Relaxed structures from a DFT study of Sc in place of Al at the 180° domain wall on (21-30) in wurtzite AlN

They can include metastable forms and reference structures, such as a clean host or a free molecule. Learned potentials proposed many of the starting structures, and made any amorphous part.

The defect with the wall at one place (Al107N108Sc), relaxed in r2SCAN+rVV10:
216
Lattice="9.6921 0 0 0 8.5401 0 0 3.0522 28.6031" pbc="T T T"
N 2.539 0.247 0.393
N 7.383 0.248 0.395
Al 4.47 0.259 0.399
Al 9.315 0.259 0.404
N 0.115 2.068 0.746
Al 2.047 2.054 0.747
N 4.96 2.068 0.744
Al 6.892 2.055 0.748
N 2.536 5.745 1.45
Al 4.471 5.748 1.458
N 7.381 5.746 1.451
Al 9.316 5.749 1.46
N 0.128 7.569 1.791
Al 2.028 7.564 1.78
N 4.973 7.57 1.789
Al 6.873 7.564 1.782
N 2.549 2.692 2.491
Al 4.451 2.691 2.486
N 7.395 2.692 2.491
Al 9.297 2.691 2.487
N 0.126 4.516 2.842
Al 2.029 4.52 2.835
N 4.972 4.516 2.842
Al 6.875 4.52 2.836
N 2.547 8.181 3.544
Al 4.451 8.182 3.548
N 7.393 8.181 3.544
Al 9.298 8.182 3.549
N 0.124 1.47 3.896
Al 2.03 1.469 3.896
N 4.97 1.47 3.896
Al 6.876 1.469 3.896
N 2.547 5.129 4.598
Al 4.452 5.128 4.601
N 7.393 5.129 4.598
Al 9.298 5.128 4.601
N 0.124 6.957 4.948
Al 2.031 6.958 4.947
N 4.97 6.958 4.948
Al 6.876 6.958 4.948
N 2.547 2.08 5.654
Al 4.454 2.08 5.655
N 7.393 2.08 5.654
Al 9.3 2.08 5.655
N 0.124 3.909 6.004
Al 2.029 3.91 6.001
N 4.97 3.909 6.005
Al 6.875 3.91 6.002
N 2.547 7.568 6.707
Al 4.452 7.57 6.706
N 7.393 7.568 6.706
Al 9.299 7.57 6.705
N 0.124 0.857 7.059
Al 2.028 0.855 7.055
N 4.97 0.857 7.06
Al 6.874 0.856 7.055
N 2.55 4.522 7.761
Al 4.452 4.518 7.767
N 7.395 4.522 7.761
Al 9.298 4.518 7.766
N 0.126 6.346 8.109
Al 2.028 6.348 8.115
N 4.972 6.346 8.111
Al 6.874 6.348 8.115
N 2.551 1.467 8.814
Al 4.451 1.474 8.823
N 7.396 1.468 8.815
Al 9.297 1.474 8.822
Al 2.048 3.289 9.144
Al 6.893 3.289 9.144
N 0.114 3.292 9.15
N 4.958 3.292 9.153
N 2.538 6.97 9.857
Al 4.47 6.983 9.855
N 7.382 6.972 9.856
Al 9.314 6.984 9.85
N 0.115 8.79 10.209
Al 2.047 8.778 10.204
N 4.96 8.791 10.212
Al 6.892 8.779 10.204
Al 0.214 3.92 10.978
N 2.146 3.908 10.975
Al 5.059 3.92 10.983
N 6.991 3.909 10.975
Al 2.638 5.716 11.328
N 4.569 5.729 11.326
Al 7.482 5.717 11.326
N 9.415 5.729 11.316
Al 0.213 9.409 12.04
N 2.148 9.406 12.035
Al 5.059 9.41 12.044
N 6.993 9.407 12.035
Al 2.655 2.685 12.365
N 4.556 2.692 12.375
Al 7.501 2.685 12.363
N 9.401 2.69 12.367
Al 0.235 6.353 13.052
N 2.137 6.354 13.071
Al 5.076 6.352 13.068
N 6.977 6.354 13.068
Al 2.655 8.181 13.421
N 4.557 8.178 13.429
Al 7.499 8.18 13.419
N 9.403 8.173 13.42
Al 0.229 3.302 14.125
N 2.135 3.301 14.129
Al 5.079 3.304 14.135
N 6.984 3.303 14.13
N 9.405 5.138 14.447
Al 2.655 5.13 14.479
N 4.558 5.132 14.48
Al 7.5 5.135 14.472
Al 0.232 8.781 15.179
N 2.137 8.787 15.186
Al 5.076 8.789 15.19
N 6.98 8.786 15.184
Al 2.654 2.079 15.534
N 4.558 2.079 15.537
Al 7.498 2.073 15.531
N 9.405 2.059 15.514
Al 0.234 5.741 16.197
N 2.144 5.742 16.241
Al 5.071 5.75 16.237
N 6.97 5.754 16.226
Al 2.65 7.574 16.6
N 4.554 7.576 16.601
Al 7.499 7.575 16.597
N 9.409 7.572 16.602
Al 0.235 2.681 17.259
N 2.146 2.692 17.298
Al 5.07 2.683 17.302
N 6.968 2.676 17.293
N 9.365 4.474 17.486
Al 7.477 4.505 17.597
Al 2.672 4.523 17.655
N 4.587 4.524 17.658
Al 0.232 8.228 18.364
N 2.142 8.185 18.367
Al 5.073 8.19 18.359
N 6.973 8.197 18.353
Al 2.651 10.018 18.721
N 4.554 10.016 18.721
Al 7.501 10.022 18.715
N 9.41 10.053 18.712
Sc 0.093 5.129 19.423
N 2.197 5.13 19.425
Al 5.104 5.131 19.426
N 7.066 5.129 19.425
Al 2.671 6.965 19.781
N 4.587 6.965 19.781
Al 7.477 7.022 19.793
N 9.368 7.135 19.815
Al 0.231 10.59 20.518
N 2.142 10.617 20.491
Al 5.073 10.609 20.487
N 6.974 10.597 20.488
Al 2.671 3.909 20.843
N 4.588 3.91 20.842
Al 7.478 3.872 20.889
N 9.367 3.803 20.978
N 2.146 7.569 21.549
Al 0.236 7.597 21.573
Al 5.071 7.572 21.559
N 6.969 7.573 21.567
Al 2.656 9.402 21.907
N 4.558 9.402 21.906
Al 7.501 9.397 21.914
N 9.406 9.396 21.939
N 2.144 4.514 22.61
Al 5.072 4.52 22.619
N 6.971 4.519 22.629
Al 0.234 4.495 22.653
Al 2.651 6.347 22.962
N 4.555 6.349 22.963
Al 7.5 6.347 22.964
N 9.409 6.342 22.962
Al 0.23 10.014 23.686
N 2.138 10.01 23.67
Al 5.075 10.01 23.67
N 6.981 10.012 23.672
Al 2.657 3.297 24.023
N 4.559 3.298 24.024
Al 7.5 3.299 24.032
N 9.405 3.296 24.06
Al 0.23 6.958 24.726
N 2.135 6.957 24.722
Al 5.077 6.959 24.722
N 6.984 6.957 24.724
Al 2.655 8.785 25.072
N 4.56 8.787 25.076
Al 7.501 8.786 25.074
N 9.405 8.785 25.084
Al 0.234 3.907 25.804
N 2.137 3.912 25.783
Al 5.076 3.908 25.788
N 6.977 3.913 25.787
Al 2.656 5.739 26.135
N 4.558 5.738 26.13
Al 7.501 5.738 26.137
N 9.404 5.737 26.136
Al 0.233 9.403 26.846
N 2.134 9.398 26.833
Al 5.079 9.404 26.841
N 6.979 9.399 26.834
Al 2.638 11.219 27.166
N 4.571 11.222 27.173
Al 7.482 11.22 27.168
N 9.417 11.221 27.183
Al 0.214 6.375 27.877
N 2.147 6.361 27.878
Al 5.06 6.374 27.874
N 6.992 6.361 27.879
Al 2.637 8.169 28.224
N 4.569 8.181 28.23
Al 7.483 8.169 28.225
N 9.415 8.181 28.233

The defect with the wall at one place (Al107N108Sc), relaxed in r2SCAN+rVV10:
216
Lattice="9.6921 0 0 0 8.5401 0 0 3.0522 28.6031" pbc="T T T"
N 2.541 0.248 0.373
N 7.386 0.247 0.373
Al 4.473 0.259 0.38
Al 9.319 0.259 0.376
N 0.117 2.068 0.713
Al 2.05 2.056 0.723
N 4.963 2.067 0.724
Al 6.894 2.054 0.725
N 2.539 5.746 1.432
Al 4.474 5.749 1.441
N 7.385 5.745 1.432
Al 9.319 5.748 1.437
N 0.131 7.569 1.764
Al 2.031 7.564 1.76
N 4.976 7.571 1.772
Al 6.877 7.564 1.762
Al 9.297 2.692 2.449
N 2.555 2.693 2.465
Al 4.456 2.691 2.466
N 7.395 2.692 2.468
N 0.129 4.512 2.818
Al 2.033 4.518 2.817
N 4.975 4.516 2.826
Al 6.877 4.52 2.819
N 2.548 8.181 3.527
Al 4.453 8.183 3.532
N 7.397 8.18 3.527
Al 9.303 8.181 3.522
N 0.127 1.477 3.844
Al 2.032 1.473 3.869
N 4.974 1.471 3.877
Al 6.877 1.468 3.876
N 2.552 5.125 4.581
Al 4.456 5.128 4.587
N 7.395 5.126 4.584
Al 9.3 5.12 4.577
N 0.127 6.938 4.912
Al 2.034 6.952 4.929
N 4.974 6.958 4.935
Al 6.878 6.958 4.931
N 2.562 2.093 5.623
Al 4.461 2.089 5.635
N 7.388 2.08 5.639
Al 9.298 2.08 5.594
N 0.123 3.911 6
Al 2.033 3.914 5.994
N 4.978 3.914 5.998
Al 6.882 3.913 5.997
N 2.563 7.555 6.691
Al 4.462 7.561 6.699
N 7.386 7.571 6.696
Al 9.296 7.559 6.657
N 0.166 0.813 6.885
Al 2.055 0.844 6.995
N 4.945 0.863 7.056
Al 6.86 0.862 7.053
N 2.559 4.535 7.75
Al 4.46 4.529 7.757
N 7.391 4.524 7.764
Al 9.3 4.567 7.762
N 0.122 6.391 8.11
Al 2.032 6.36 8.112
N 4.978 6.354 8.119
Al 6.881 6.356 8.118
N 2.465 1.468 8.823
Al 4.428 1.469 8.824
N 7.335 1.468 8.823
Sc 9.438 1.468 8.821
N 4.945 3.304 9.178
Al 6.861 3.304 9.179
Al 2.054 3.361 9.191
N 0.164 3.473 9.213
N 2.558 6.936 9.885
Al 4.459 6.948 9.885
Al 9.301 6.928 9.916
N 7.39 6.956 9.889
N 4.944 8.789 10.24
Al 6.861 8.788 10.241
Al 2.054 8.75 10.287
N 0.165 8.681 10.376
N 7.386 3.908 10.946
N 2.563 3.912 10.964
Al 4.462 3.911 10.956
Al 9.296 3.935 10.97
N 0.126 5.735 11.336
Al 2.031 5.735 11.312
N 4.974 5.741 11.304
Al 6.876 5.74 11.305
N 2.562 9.398 12.026
Al 4.461 9.399 12.017
N 7.388 9.393 12.008
Al 9.298 9.374 12.05
N 0.123 2.68 12.359
Al 2.032 2.685 12.362
N 4.977 2.688 12.36
Al 6.881 2.686 12.359
Al 4.457 6.349 13.067
N 7.395 6.348 13.068
N 2.551 6.351 13.069
Al 9.302 6.352 13.084
Al 2.032 8.178 13.43
N 4.974 8.177 13.421
Al 6.875 8.176 13.42
N 0.127 8.175 13.457
N 2.549 3.296 14.121
Al 4.455 3.298 14.119
N 7.397 3.295 14.12
Al 9.303 3.297 14.123
N 0.127 5.124 14.481
Al 2.031 5.124 14.472
N 4.972 5.126 14.473
Al 6.877 5.123 14.47
N 2.555 8.791 15.184
Al 4.456 8.787 15.185
N 7.395 8.791 15.18
Al 9.298 8.786 15.201
N 0.129 2.076 15.533
Al 2.031 2.077 15.535
N 4.974 2.077 15.527
Al 6.876 2.077 15.532
N 2.553 5.737 16.231
Al 4.453 5.743 16.238
N 7.399 5.736 16.23
Al 9.299 5.742 16.243
N 0.115 7.559 16.58
Al 2.05 7.558 16.566
N 4.961 7.561 16.57
Al 6.895 7.557 16.563
N 2.541 2.7 17.276
Al 4.472 2.713 17.272
N 7.386 2.699 17.275
Al 9.318 2.713 17.275
N 0.117 4.519 17.63
Al 2.049 4.508 17.622
N 4.964 4.52 17.627
Al 6.895 4.508 17.621
Al 0.218 8.19 18.404
N 2.15 8.179 18.396
Al 5.062 8.19 18.4
N 6.994 8.178 18.393
Al 2.641 9.986 18.748
N 4.573 9.999 18.744
Al 7.485 9.985 18.748
N 9.417 9.999 18.746
Al 0.216 5.139 19.46
N 2.151 5.137 19.451
Al 5.062 5.139 19.459
N 6.996 5.136 19.45
Al 2.659 6.955 19.782
N 4.559 6.96 19.789
Al 7.504 6.955 19.781
N 9.405 6.96 19.791
Al 0.235 10.622 20.487
N 2.137 10.623 20.491
Al 5.081 10.621 20.487
N 6.983 10.623 20.491
Al 2.657 3.911 20.836
N 4.56 3.907 20.842
Al 7.503 3.911 20.836
N 9.406 3.907 20.843
Al 0.235 7.573 21.549
N 2.139 7.572 21.545
Al 5.081 7.573 21.548
N 6.985 7.572 21.544
Al 2.657 9.399 21.897
N 4.562 9.401 21.896
Al 7.503 9.399 21.897
N 9.408 9.401 21.896
Al 0.234 4.519 22.601
N 2.139 4.52 22.598
Al 5.08 4.519 22.601
N 6.985 4.52 22.598
Al 2.656 6.349 22.948
N 4.562 6.348 22.949
Al 7.502 6.349 22.948
N 9.408 6.348 22.949
Al 0.233 10.011 23.655
N 2.139 10.011 23.655
Al 5.079 10.011 23.655
N 6.985 10.011 23.655
Al 2.657 3.3 24.002
N 4.562 3.3 24.005
Al 7.503 3.3 24.002
N 9.408 3.3 24.005
Al 0.234 6.96 24.705
N 2.139 6.959 24.707
Al 5.08 6.96 24.706
N 6.985 6.959 24.707
Al 2.658 8.787 25.055
N 4.562 8.788 25.06
Al 7.504 8.786 25.055
N 9.408 8.788 25.059
Al 0.234 3.909 25.766
N 2.137 3.913 25.761
Al 5.08 3.908 25.767
N 6.983 3.913 25.761
Al 2.659 5.739 26.115
N 4.56 5.737 26.112
Al 7.504 5.738 26.116
N 9.406 5.737 26.11
Al 0.235 9.405 26.822
N 2.136 9.399 26.815
Al 5.082 9.405 26.823
N 6.981 9.399 26.815
Al 2.639 11.22 27.144
Al 7.484 11.22 27.144
N 4.574 11.223 27.153
N 9.419 11.223 27.151
Al 0.218 6.375 27.85
N 2.15 6.363 27.856
Al 5.062 6.374 27.855
N 6.994 6.361 27.858
Al 2.64 8.17 28.205
N 4.572 8.181 28.213
Al 7.485 8.169 28.204
N 9.417 8.181 28.21

The defect with the wall at one place (Al107N108Sc), relaxed in r2SCAN+rVV10:
216
Lattice="9.6921 0 0 0 8.5401 0 0 3.0522 28.6031" pbc="T T T"
N 2.539 0.247 0.381
N 7.385 0.247 0.381
Al 4.471 0.259 0.387
Al 9.317 0.259 0.387
N 0.116 2.067 0.733
Al 2.048 2.054 0.736
N 4.961 2.067 0.733
Al 6.893 2.054 0.736
N 2.537 5.745 1.438
Al 4.472 5.748 1.447
N 7.383 5.745 1.438
Al 9.317 5.748 1.446
N 0.129 7.569 1.776
Al 2.029 7.564 1.768
N 4.975 7.569 1.777
Al 6.875 7.564 1.769
N 2.551 2.691 2.479
Al 4.452 2.69 2.475
N 7.396 2.691 2.479
Al 9.298 2.69 2.474
N 0.128 4.516 2.827
Al 2.031 4.52 2.823
N 4.974 4.516 2.829
Al 6.876 4.52 2.824
N 2.549 8.18 3.531
Al 4.453 8.182 3.536
N 7.394 8.18 3.532
Al 9.299 8.182 3.535
N 0.126 1.469 3.882
Al 2.031 1.468 3.884
N 4.972 1.47 3.884
Al 6.877 1.468 3.885
N 2.55 5.129 4.584
Al 4.454 5.128 4.588
N 7.395 5.129 4.585
Al 9.3 5.128 4.585
N 0.126 6.957 4.936
Al 2.032 6.958 4.936
N 4.972 6.957 4.938
Al 6.878 6.958 4.937
N 2.549 2.079 5.642
Al 4.456 2.078 5.644
N 7.395 2.079 5.644
Al 9.301 2.079 5.641
N 0.126 3.909 5.984
Al 2.031 3.909 5.986
N 4.973 3.908 5.991
Al 6.877 3.909 5.988
N 2.549 7.567 6.696
Al 4.455 7.569 6.697
N 7.395 7.567 6.698
Al 9.3 7.569 6.695
N 0.124 0.856 7.046
Al 2.028 0.854 7.043
N 4.974 0.857 7.049
Al 6.878 0.855 7.047
N 2.555 4.523 7.743
N 7.395 4.521 7.747
Al 9.3 4.516 7.742
Al 4.455 4.519 7.752
N 0.127 6.341 8.097
Al 2.03 6.345 8.104
N 4.974 6.346 8.104
Al 6.876 6.346 8.107
N 2.554 1.465 8.8
Al 4.452 1.472 8.811
N 7.397 1.469 8.812
Al 9.301 1.473 8.812
N 0.128 3.296 9.112
Al 2.061 3.289 9.125
N 4.952 3.293 9.142
Al 6.886 3.293 9.132
N 2.539 6.962 9.848
Al 4.467 6.978 9.849
Al 9.318 6.975 9.841
N 7.385 6.968 9.851
N 0.131 8.771 10.182
Al 2.06 8.773 10.189
N 4.952 8.788 10.204
Al 6.884 8.774 10.198
Al 0.217 3.922 10.929
N 2.154 3.908 10.965
Al 5.05 3.929 10.973
N 6.973 3.925 10.958
Al 2.632 5.719 11.331
N 4.563 5.735 11.332
Al 7.482 5.723 11.332
N 9.419 5.731 11.332
Al 0.219 9.398 11.998
N 2.159 9.406 12.026
Al 5.047 9.402 12.042
N 6.972 9.393 12.031
N 9.359 2.644 12.2
Al 7.478 2.671 12.307
Al 2.671 2.688 12.364
N 4.58 2.696 12.378
Al 0.233 6.398 13.077
N 2.138 6.356 13.083
Al 5.073 6.361 13.073
N 6.97 6.369 13.071
Al 2.65 8.188 13.432
N 4.549 8.182 13.441
Al 7.499 8.194 13.429
N 9.406 8.221 13.429
Sc 0.091 3.302 14.141
N 2.193 3.3 14.14
Al 5.104 3.303 14.146
N 7.066 3.301 14.142
Al 2.669 5.134 14.498
N 4.585 5.136 14.498
Al 7.476 5.192 14.511
N 9.366 5.307 14.532
Al 0.23 8.76 15.236
N 2.14 8.786 15.206
Al 5.073 8.779 15.206
N 6.973 8.767 15.205
Al 7.476 2.042 15.604
Al 2.668 2.079 15.558
N 4.585 2.08 15.558
N 9.366 1.973 15.694
N 2.144 5.739 16.265
Al 5.069 5.742 16.275
N 6.968 5.744 16.284
Al 0.235 5.767 16.289
Al 2.654 7.572 16.623
N 4.556 7.572 16.623
Al 7.499 7.567 16.631
N 9.405 7.567 16.655
N 2.143 2.684 17.327
Al 5.07 2.691 17.335
N 6.97 2.689 17.345
Al 0.233 2.666 17.368
Al 2.65 4.518 17.678
N 4.554 4.52 17.679
Al 7.499 4.517 17.68
N 9.408 4.512 17.678
Al 0.23 8.184 18.401
N 2.136 8.18 18.386
Al 5.075 8.18 18.385
N 6.98 8.182 18.388
Al 2.655 10.007 18.741
N 4.558 10.008 18.74
Al 7.498 10.009 18.75
N 9.404 10.005 18.776
Al 0.228 5.128 19.442
N 2.134 5.129 19.439
Al 5.076 5.129 19.439
N 6.983 5.129 19.441
Al 2.653 6.958 19.792
N 4.559 6.958 19.791
Al 7.499 6.959 19.794
N 9.404 6.956 19.799
Al 0.232 10.619 20.515
N 2.138 10.62 20.501
Al 5.074 10.62 20.499
N 6.978 10.62 20.505
Al 2.653 3.91 20.847
N 4.559 3.91 20.846
Al 7.499 3.909 20.849
N 9.405 3.91 20.852
Al 0.23 7.569 21.556
N 2.136 7.569 21.552
Al 5.076 7.569 21.551
N 6.982 7.57 21.553
Al 2.654 9.398 21.905
N 4.559 9.398 21.905
Al 7.499 9.399 21.907
N 9.405 9.397 21.914
Al 0.23 4.52 22.609
N 2.136 4.52 22.606
Al 5.076 4.519 22.606
N 6.982 4.52 22.607
Al 2.654 6.349 22.958
N 4.559 6.348 22.957
Al 7.499 6.349 22.959
N 9.405 6.348 22.96
Al 0.23 10.009 23.669
N 2.137 10.01 23.664
Al 5.076 10.009 23.664
N 6.982 10.01 23.665
Al 2.655 3.3 24.01
N 4.559 3.3 24.012
Al 7.5 3.3 24.011
N 9.405 3.3 24.014
Al 0.231 6.96 24.717
N 2.136 6.958 24.716
Al 5.077 6.96 24.715
N 6.982 6.958 24.717
Al 2.656 8.786 25.065
N 4.56 8.787 25.069
Al 7.501 8.786 25.066
N 9.406 8.787 25.072
Al 0.232 3.908 25.776
N 2.135 3.912 25.77
Al 5.078 3.908 25.775
N 6.98 3.912 25.77
Al 2.656 5.738 26.125
N 4.558 5.736 26.121
Al 7.502 5.738 26.126
N 9.404 5.736 26.122
Al 0.233 9.404 26.833
N 2.134 9.399 26.824
Al 5.079 9.404 26.832
N 6.979 9.399 26.824
Al 2.637 11.22 27.153
N 4.571 11.223 27.161
Al 7.483 11.22 27.153
N 9.417 11.223 27.162
Al 0.215 6.373 27.864
N 2.147 6.361 27.867
Al 5.061 6.373 27.864
N 6.993 6.36 27.867
Al 2.638 8.169 28.213
N 4.57 8.18 28.219
Al 7.483 8.169 28.213
N 9.415 8.18 28.219

The defect with the wall at one place (Al107N108Sc), relaxed in r2SCAN+rVV10:
216
Lattice="9.6921 0 0 0 8.5401 0 0 3.0522 28.6031" pbc="T T T"
N 2.538 0.247 0.381
N 7.384 0.247 0.381
Al 4.47 0.259 0.387
Al 9.316 0.259 0.387
N 0.115 2.067 0.733
Al 2.047 2.054 0.736
N 4.96 2.067 0.733
Al 6.892 2.054 0.736
N 2.536 5.745 1.438
Al 4.47 5.748 1.447
N 7.382 5.745 1.438
Al 9.316 5.748 1.446
N 0.128 7.569 1.776
Al 2.028 7.564 1.769
N 4.973 7.57 1.777
Al 6.873 7.564 1.769
N 2.549 2.691 2.479
Al 4.451 2.69 2.475
N 7.395 2.692 2.479
Al 9.297 2.69 2.474
N 0.127 4.516 2.828
Al 2.029 4.52 2.824
N 4.972 4.516 2.83
Al 6.875 4.52 2.823
N 2.547 8.18 3.532
Al 4.451 8.182 3.537
N 7.393 8.18 3.532
Al 9.297 8.182 3.536
N 0.124 1.469 3.882
Al 2.029 1.468 3.884
N 4.97 1.47 3.884
Al 6.875 1.468 3.884
N 2.547 5.129 4.586
Al 4.452 5.129 4.588
N 7.393 5.129 4.585
Al 9.298 5.129 4.585
N 0.124 6.958 4.937
Al 2.03 6.958 4.937
N 4.97 6.958 4.939
Al 6.876 6.959 4.937
N 2.547 2.079 5.641
Al 4.453 2.078 5.642
N 7.393 2.08 5.642
Al 9.299 2.078 5.64
N 0.125 3.907 5.983
Al 2.03 3.908 5.991
N 4.969 3.908 5.991
Al 6.874 3.909 5.988
N 2.547 7.569 6.699
Al 4.453 7.569 6.7
N 7.393 7.57 6.697
Al 9.299 7.569 6.697
N 0.123 0.858 7.045
Al 2.027 0.859 7.045
N 4.971 0.859 7.049
Al 6.876 0.859 7.047
N 2.548 4.517 7.75
Al 4.451 4.52 7.748
N 7.392 4.519 7.743
Al 9.298 4.519 7.735
N 0.122 6.343 8.099
Al 2.027 6.342 8.1
N 4.97 6.347 8.105
Al 6.874 6.346 8.099
N 2.549 1.471 8.803
Al 4.45 1.468 8.809
N 7.396 1.472 8.81
Al 9.301 1.465 8.811
N 0.128 3.301 9.131
Al 6.866 3.301 9.148
Al 2.031 3.298 9.163
N 4.968 3.296 9.153
N 2.55 6.947 9.862
Al 4.447 6.96 9.869
N 7.396 6.96 9.859
Al 9.299 6.957 9.864
N 0.13 8.763 10.179
Al 2.062 8.772 10.185
N 4.949 8.782 10.2
Al 6.884 8.777 10.191
N 2.551 3.914 10.911
Al 4.484 3.937 10.903
N 7.356 3.94 10.886
Al 9.291 3.938 10.854
N 0.113 5.739 11.268
Al 2.049 5.721 11.262
N 4.954 5.749 11.268
Al 6.884 5.744 11.256
Al 0.223 9.397 11.994
N 2.162 9.397 12.024
Al 5.051 9.402 12.037
N 6.973 9.385 12.025
N 9.377 2.63 12.217
Al 7.457 2.655 12.33
Al 2.664 2.666 12.387
N 4.607 2.687 12.386
Al 0.218 6.407 13.102
N 2.154 6.358 13.096
Al 5.054 6.37 13.101
N 6.981 6.375 13.086
Al 2.654 8.181 13.431
N 4.55 8.187 13.442
Al 7.503 8.188 13.427
N 9.408 8.223 13.431
Sc 0.098 3.301 14.134
N 2.198 3.298 14.142
Al 5.108 3.302 14.141
N 7.065 3.303 14.142
Al 2.672 5.135 14.493
N 4.585 5.133 14.5
Al 7.479 5.194 14.505
N 9.367 5.303 14.534
Al 0.233 8.763 15.238
N 2.142 8.786 15.206
Al 5.076 8.782 15.208
N 6.976 8.769 15.204
Al 7.48 2.042 15.606
Al 2.672 2.077 15.561
N 4.588 2.082 15.56
N 9.368 1.975 15.693
N 2.147 5.738 16.264
Al 5.072 5.742 16.277
N 6.97 5.742 16.282
Al 0.238 5.766 16.291
Al 2.656 7.571 16.622
N 4.558 7.572 16.622
Al 7.501 7.567 16.629
N 9.407 7.566 16.654
N 2.145 2.684 17.328
Al 5.073 2.691 17.335
N 6.972 2.69 17.345
Al 0.235 2.666 17.368
Al 2.652 4.518 17.678
N 4.556 4.52 17.68
Al 7.501 4.518 17.68
N 9.41 4.512 17.679
Al 0.231 8.184 18.4
N 2.138 8.179 18.385
Al 5.077 8.18 18.384
N 6.982 8.182 18.387
Al 2.657 10.006 18.741
N 4.559 10.008 18.739
Al 7.5 10.009 18.75
N 9.406 10.005 18.775
Al 0.23 5.128 19.443
N 2.136 5.129 19.439
Al 5.077 5.129 19.439
N 6.984 5.129 19.44
Al 2.654 6.958 19.792
N 4.56 6.958 19.791
Al 7.5 6.959 19.793
N 9.406 6.956 19.799
Al 0.233 10.619 20.515
N 2.139 10.62 20.501
Al 5.075 10.62 20.499
N 6.98 10.62 20.504
Al 2.654 3.91 20.847
N 4.56 3.91 20.846
Al 7.5 3.909 20.849
N 9.406 3.909 20.852
Al 0.231 7.569 21.556
N 2.137 7.569 21.552
Al 5.077 7.569 21.551
N 6.983 7.57 21.552
Al 2.655 9.398 21.905
N 4.56 9.398 21.905
Al 7.5 9.399 21.907
N 9.406 9.397 21.914
Al 0.231 4.52 22.609
N 2.137 4.52 22.606
Al 5.077 4.519 22.606
N 6.982 4.52 22.607
Al 2.654 6.349 22.958
N 4.56 6.348 22.957
Al 7.5 6.349 22.958
N 9.405 6.348 22.96
Al 0.231 10.009 23.669
N 2.137 10.01 23.664
Al 5.076 10.009 23.664
N 6.982 10.01 23.665
Al 2.655 3.3 24.01
N 4.559 3.3 24.012
Al 7.501 3.3 24.011
N 9.406 3.299 24.014
Al 0.231 6.96 24.716
N 2.137 6.958 24.716
Al 5.077 6.96 24.715
N 6.982 6.958 24.717
Al 2.656 8.786 25.065
N 4.56 8.787 25.069
Al 7.501 8.786 25.066
N 9.406 8.787 25.072
Al 0.231 3.908 25.776
N 2.134 3.912 25.77
Al 5.077 3.908 25.775
N 6.98 3.912 25.77
Al 2.656 5.738 26.125
N 4.558 5.736 26.121
Al 7.502 5.738 26.125
N 9.403 5.736 26.122
Al 0.233 9.404 26.833
N 2.133 9.398 26.824
Al 5.079 9.404 26.832
N 6.979 9.399 26.824
Al 2.636 11.22 27.153
N 4.571 11.223 27.161
Al 7.482 11.22 27.153
N 9.417 11.223 27.162
Al 0.214 6.373 27.864
N 2.146 6.36 27.867
Al 5.06 6.373 27.864
N 6.992 6.36 27.867
Al 2.637 8.169 28.213
N 4.569 8.18 28.219
Al 7.483 8.169 28.213
N 9.415 8.18 28.219
